Relaxed structures: Fm-3m NaCl(100) on P213 ZrOS(110)

6 cells of NaCl(100) on 2 of ZrOS(110), with [011] along [1-10]; the film is strained by +2.8% and −3.1% in the plane and +0.2% along its normal. The learned potential PET-MAD placed the film on the substrate, for up to three pairs of terminations. DFT then relaxed up to 6 Å on each side of the interface, with the rest of the substrate held and the rest of the film rigid, and the same atoms of each slab alone.

The interface (42 Cl, 42 Na, 40 O, 40 S and 40 Zr atoms), relaxed in r2SCAN+rVV10:
204
Lattice="0 8.0724 0 -11.416 0 0 0 0 51.84" pbc="T T F"
S -6.292 6.307 6.633
S -0.584 6.307 6.633
S -11.142 2.587 7.126
S -5.434 2.587 7.126
O -9.07 5.165 7.404
O -3.362 5.165 7.404
Zr -6.689 0.52 7.652
Zr -0.981 0.52 7.652
O -8.203 1.991 7.945
O -2.495 1.991 7.945
Zr -7.566 4.045 7.964
Zr -1.858 4.045 7.964
Zr -10.346 5.971 8.676
Zr -4.638 5.971 8.676
O -10.777 8.054 8.674
O -5.069 8.054 8.674
O -6.249 4.804 9.341
O -0.541 4.804 9.341
Zr -9.594 1.511 9.379
Zr -3.886 1.511 9.379
S -8.102 7.425 9.43
S -2.394 7.425 9.43
S -9.03 4.021 10.073
S -3.322 4.021 10.073
S -6.206 2.026 10.681
S -0.498 2.026 10.681
O -9.108 1.268 11.395
O -3.4 1.268 11.395
Zr -6.712 4.633 11.388
Zr -1.004 4.633 11.388
S -10.937 6.715 11.39
S -5.229 6.715 11.39
Zr -7.54 0 11.963
Zr -1.832 0 11.963
O -8.022 6.054 12.155
O -2.314 6.054 12.155
O -10.876 4.036 12.646
O -5.168 4.036 12.646
Zr -10.394 2.018 12.837
Zr -4.686 2.018 12.837
O -6.248 0.764 13.409
O -0.54 0.764 13.409
S -8.089 3.367 13.409
S -2.381 3.367 13.409
Zr -9.584 5.482 13.409
Zr -3.876 5.482 13.409
S -9.035 0 14.078
S -3.327 0 14.078
S -6.181 6.054 14.759
S -0.473 6.054 14.759
Zr -6.73 0.572 15.427
Zr -1.022 0.572 15.427
S -10.943 2.687 15.427
S -5.235 2.687 15.427
O -9.102 5.291 15.427
O -3.394 5.291 15.427
Zr -7.54 4.036 16
Zr -1.832 4.036 16
O -8.022 2.018 16.191
O -2.314 2.018 16.191
O -10.876 0 16.682
O -5.168 0 16.682
Zr -10.394 6.054 16.873
Zr -4.686 6.054 16.873
Zr -9.584 1.446 17.445
Zr -3.876 1.446 17.445
O -6.248 4.8 17.445
O -0.54 4.8 17.445
S -8.089 7.404 17.445
S -2.381 7.404 17.445
S -9.035 4.036 18.114
S -3.327 4.036 18.114
S -6.181 2.018 18.795
S -0.473 2.018 18.795
O -9.102 1.254 19.464
O -3.394 1.254 19.464
Zr -6.73 4.609 19.464
Zr -1.022 4.609 19.464
S -10.943 6.723 19.464
S -5.235 6.723 19.464
Zr -7.54 0 20.036
Zr -1.832 0 20.036
O -8.022 6.054 20.227
O -2.314 6.054 20.227
O -10.876 4.036 20.718
O -5.168 4.036 20.718
Zr -10.392 2.024 20.895
Zr -4.694 2.013 20.904
Zr -3.872 5.475 21.45
O -6.269 0.773 21.498
O -0.544 0.76 21.465
S -8.084 3.376 21.5
S -2.379 3.36 21.468
Zr -9.574 5.475 21.486
S -9.049 0.014 22.175
S -3.354 0.008 22.168
S -6.194 6.1 22.79
S -0.467 6.068 22.776
O -3.393 5.299 23.436
Zr -1.028 0.519 23.482
Zr -6.769 0.562 23.535
S -5.229 2.649 23.498
S -10.93 2.661 23.457
O -9.098 5.329 23.5
Zr -1.787 4.101 24.1
Zr -7.486 4.133 24.173
O -2.209 2.019 24.275
O -7.953 2.052 24.32
Zr -4.69 6.04 24.845
O -11.024 0.01 24.873
Zr -10.43 6.015 24.915
O -5.322 0.024 24.96
Zr -3.816 1.45 25.345
Zr -9.631 1.519 25.366
O -0.551 4.86 25.45
O -6.205 4.93 25.489
S -2.48 7.416 25.551
S -8.303 7.511 25.732
S -3.468 3.945 26.034
S -9.129 3.993 26.099
Cl -11.055 1.691 27.631
Na -5.722 4.059 27.812
Na -1.505 4.304 27.799
Cl -3.869 1.483 27.954
Na -1.744 7.799 28.268
Cl -11.089 6.065 28.415
Cl -7.405 1.891 28.526
Na -9.121 7.855 28.528
Cl -3.75 5.982 28.595
Na -5.739 7.797 28.606
Na -9.271 3.917 28.72
Cl -7.431 5.834 28.787
Cl -1.67 3.858 31.048
Cl -1.715 7.993 31.149
Na -3.63 1.919 31.236
Na -11.247 5.947 31.209
Na -3.629 5.885 31.244
Na -11.246 1.871 31.343
Na -7.384 1.915 31.275
Cl -5.491 3.871 31.326
Cl -9.342 7.98 31.288
Cl -5.5 7.976 31.338
Cl -9.382 3.874 31.36
Na -7.375 5.894 31.386
Cl -11.226 1.889 34.069
Cl -7.42 1.889 34.069
Cl -3.615 1.889 34.069
Na -9.323 3.907 34.069
Na -5.518 3.907 34.069
Na -1.712 3.907 34.069
Cl -11.226 5.925 34.069
Cl -7.42 5.925 34.069
Cl -3.615 5.925 34.069
Na -9.323 7.943 34.069
Na -5.518 7.943 34.069
Na -1.712 7.943 34.069
Na -11.226 1.889 36.851
Na -7.42 1.889 36.851
Na -3.615 1.889 36.851
Cl -9.323 3.907 36.851
Cl -5.518 3.907 36.851
Cl -1.712 3.907 36.851
Na -11.226 5.925 36.851
Na -7.42 5.925 36.851
Na -3.615 5.925 36.851
Cl -9.323 7.943 36.851
Cl -5.518 7.943 36.851
Cl -1.712 7.943 36.851
Cl -11.226 1.889 39.633
Cl -7.42 1.889 39.633
Cl -3.615 1.889 39.633
Na -9.323 3.907 39.633
Na -5.518 3.907 39.633
Na -1.712 3.907 39.633
Cl -11.226 5.925 39.633
Cl -7.42 5.925 39.633
Cl -3.615 5.925 39.633
Na -9.323 7.943 39.633
Na -5.518 7.943 39.633
Na -1.712 7.943 39.633
Na -11.214 1.893 42.432
Na -7.409 1.893 42.432
Na -3.603 1.893 42.432
Cl -9.32 3.906 42.402
Cl -5.514 3.906 42.402
Cl -1.709 3.906 42.402
Na -11.214 5.929 42.432
Na -7.409 5.929 42.432
Na -3.603 5.929 42.432
Cl -9.32 7.942 42.402
Cl -5.514 7.942 42.402
Cl -1.709 7.942 42.402
Na -9.319 3.905 45.141
Na -5.514 3.905 45.141
Na -1.708 3.905 45.141
Na -9.319 7.941 45.141
Na -5.514 7.941 45.141
Na -1.708 7.941 45.141
Cl -11.223 1.885 45.248
Cl -7.417 1.885 45.248
Cl -3.612 1.885 45.248
Cl -11.223 5.921 45.248
Cl -7.417 5.921 45.248
Cl -3.612 5.921 45.248

The strained slab of Fm-3m NaCl(100) alone (42 Cl and 42 Na atoms), relaxed in r2SCAN+rVV10:
84
Lattice="0 8.0724 0 -11.416 0 0 0 0 30.24" pbc="T T F"
Cl -11.231 1.889 6.734
Cl -7.424 1.884 6.729
Cl -3.621 1.888 6.727
Cl -11.232 5.925 6.728
Cl -7.423 5.921 6.724
Cl -3.623 5.928 6.733
Na -9.326 3.907 6.836
Na -5.522 3.907 6.838
Na -1.717 3.908 6.839
Na -9.328 7.944 6.835
Na -5.521 7.934 6.836
Na -1.718 7.946 6.839
Na -11.235 1.89 9.537
Na -7.429 1.89 9.53
Na -3.625 1.891 9.531
Na -11.238 5.925 9.532
Na -7.429 5.927 9.531
Na -3.624 5.927 9.536
Cl -9.332 3.909 9.569
Cl -5.528 3.909 9.569
Cl -1.724 3.908 9.569
Cl -9.334 7.941 9.569
Cl -5.528 7.944 9.569
Cl -1.722 7.943 9.57
Cl -11.238 1.89 12.338
Cl -7.432 1.89 12.338
Cl -3.627 1.89 12.338
Na -9.335 3.908 12.338
Na -5.53 3.908 12.338
Na -1.724 3.908 12.338
Cl -11.238 5.926 12.338
Cl -7.432 5.926 12.338
Cl -3.627 5.926 12.338
Na -9.335 7.944 12.338
Na -5.53 7.944 12.338
Na -1.724 7.944 12.338
Na -11.238 1.89 15.12
Na -7.432 1.89 15.12
Na -3.627 1.89 15.12
Cl -9.335 3.908 15.12
Cl -5.53 3.908 15.12
Cl -1.724 3.908 15.12
Na -11.238 5.926 15.12
Na -7.432 5.926 15.12
Na -3.627 5.926 15.12
Cl -9.335 7.944 15.12
Cl -5.53 7.944 15.12
Cl -1.724 7.944 15.12
Cl -11.238 1.89 17.902
Cl -7.432 1.89 17.902
Cl -3.627 1.89 17.902
Na -9.335 3.908 17.902
Na -5.53 3.908 17.902
Na -1.724 3.908 17.902
Cl -11.238 5.926 17.902
Cl -7.432 5.926 17.902
Cl -3.627 5.926 17.902
Na -9.335 7.944 17.902
Na -5.53 7.944 17.902
Na -1.724 7.944 17.902
Na -11.226 1.894 20.7
Na -7.421 1.894 20.7
Na -3.615 1.894 20.7
Cl -9.332 3.907 20.67
Cl -5.526 3.907 20.67
Cl -1.721 3.907 20.67
Na -11.226 5.93 20.7
Na -7.421 5.93 20.7
Na -3.615 5.93 20.7
Cl -9.332 7.943 20.67
Cl -5.526 7.943 20.67
Cl -1.721 7.943 20.67
Na -9.331 3.906 23.409
Na -5.526 3.906 23.409
Na -1.72 3.906 23.409
Na -9.331 7.942 23.409
Na -5.526 7.942 23.409
Na -1.72 7.942 23.409
Cl -11.235 1.886 23.516
Cl -7.429 1.886 23.516
Cl -3.624 1.886 23.516
Cl -11.235 5.922 23.516
Cl -7.429 5.922 23.516
Cl -3.624 5.922 23.516
